Crystal record: Ca6Bi3IBr2 (C2/m)

This crystal was built from Sr2BiI (R-3m; itself a constructed crystal) by replacing 66.7% of the I by Br in an ordered pattern, then replacing Sr by Ca.

How was it computed?
Structure relaxed by r2SCAN in our DFT code. Relaxed separately: the hybrid HSE06 (our DFT code) and PBEsol (our DFT code).

Computing times, on virtual CPUs of a shared AMD EPYC server
Method | k-points | One run
r2SCAN (our DFT code) | 3×4×4 | 1.9 min on 1 CPU
PBEsol (our DFT code) | 3×4×4 | 53 s on 1 CPU
SCAN (VASP) | 3×4×4 | not given
ωB97X (VASP) | 2×2×2 | not given
HSE06 (our DFT code) | 2×2×2 | 98 s on 1 CPU
One run is the wall time to compute the 12-atom cell from scratch, at fixed geometry with those k-points, plus any analysis of its bands, orbitals and charges, which differs between methods. Semilocal runs correct the energies, forces and stresses of HSE06 (our DFT code) for a coarse k-mesh, and a single run's time leaves them out.

Spin-orbit coupling is left out of the properties listed below, though the crystal holds Bi and I. The formation energy's elemental references include the Br2 molecule and the I2 molecule. The HSE06 k-mesh is coarse, which can put its gap about 0.1 eV off.

Where are the atoms?
data_Ca6Bi3IBr2
_symmetry_space_group_name_H-M 'C2/m'
_symmetry_Int_Tables_number 12
_cell_length_a 8.045
_cell_length_b 13.921
_cell_length_c 7.778
_cell_angle_alpha 90
_cell_angle_beta 110.23
_cell_angle_gamma 90
loop_
_atom_site_label
_atom_site_fract_x
_atom_site_fract_y
_atom_site_fract_z
Ca1 0.237 0.1694 0.2184
Ca2 0.7462 0 0.2209
Br1 0 0.1663 0.5
I1 0 0.5 0.5
Bi1 0 0.3354 0
Bi2 0 0 0

What does the calculation predict?
Property | r2SCAN | HSE06 | PBEsol
Band gap (eV) | 1.23 | 1.33 | 0.68
Formation energy (eV/atom) | −1.487 | −1.379 | −1.302
Volume per atom (Å³) | 34.06 | 34.44 | 32.61
Bulk modulus (GPa) | n/a | n/a | 26

In r2SCAN the gap is direct; the valence edge is mainly Bi p; the conduction edge is mainly Ca s and Ca p. ωB97X typically makes a semiconductor's gap 4.2 eV too wide. The hybrid ωB97X in the program VASP disagrees on the band gap, giving 4.91 eV.

What is known of its stability?
At 0 K, r2SCAN finds no imaginary vibration at the zone centre, though the machine-learned potential SevenNet-l3i5 finds it unstable, with imaginary vibration at the zone centre (down to 25i cm⁻¹).